Relaxed crystal structures

WSeS (R3m), relaxed in r2SCAN+D4:
{"group": "R3m", "cell": {"a": 3.237, "c": 19.26}, "sites": [["W", "3a", 0, 0, 0], ["S", "3a", 0, 0, 0.2541], ["Se", "3a", 0, 0, 0.4215]]}

WTe2 (P21/m), relaxed in r2SCAN+D4:
{"group": "P2_1/m", "cell": {"a": 6.291, "b": 3.493, "c": 7.504, "beta": 93.88}, "sites": [["W", "2e", 0.8205, 0.25, 0.9868], ["Te", "2e", 0.1047, 0.25, 0.2762], ["Te", "2e", 0.4117, 0.25, 0.8036]]}

WTeS (R3m), relaxed in r2SCAN+D4:
{"group": "R3m", "cell": {"a": 3.35, "c": 19.896}, "sites": [["W", "3a", 0, 0, 0], ["S", "3a", 0, 0, 0.2595], ["Te", "3a", 0, 0, 0.4288]]}

W2TeSeS2 (Pm), relaxed in r2SCAN+D4:
{"group": "Pm", "cell": {"a": 5.693, "b": 3.294, "c": 6.854, "beta": 105.9}, "sites": [["W", "1a", 0, 0, 0], ["W", "1b", 0.4936, 0.5, 0.0019], ["S", "1a", 0.2567, 0, 0.7713], ["S", "1b", 0.754, 0.5, 0.7757], ["Se", "1a", 0.4141, 0, 0.2567], ["Te", "1b", 0.9261, 0.5, 0.2916]]}

WTeSe (R3m), relaxed in r2SCAN+D4:
{"group": "R3m", "cell": {"a": 3.422, "c": 20.623}, "sites": [["W", "3a", 0, 0, 0], ["Se", "3a", 0, 0, 0.2554], ["Te", "3a", 0, 0, 0.4234]]}

WSeS (R3m), relaxed in vdW-DF-cx:
{"group": "R3m", "cell": {"a": 3.219, "c": 18.891}, "sites": [["W", "3a", 0, 0, 0], ["S", "3a", 0, 0, 0.2519], ["Se", "3a", 0, 0, 0.4244]]}
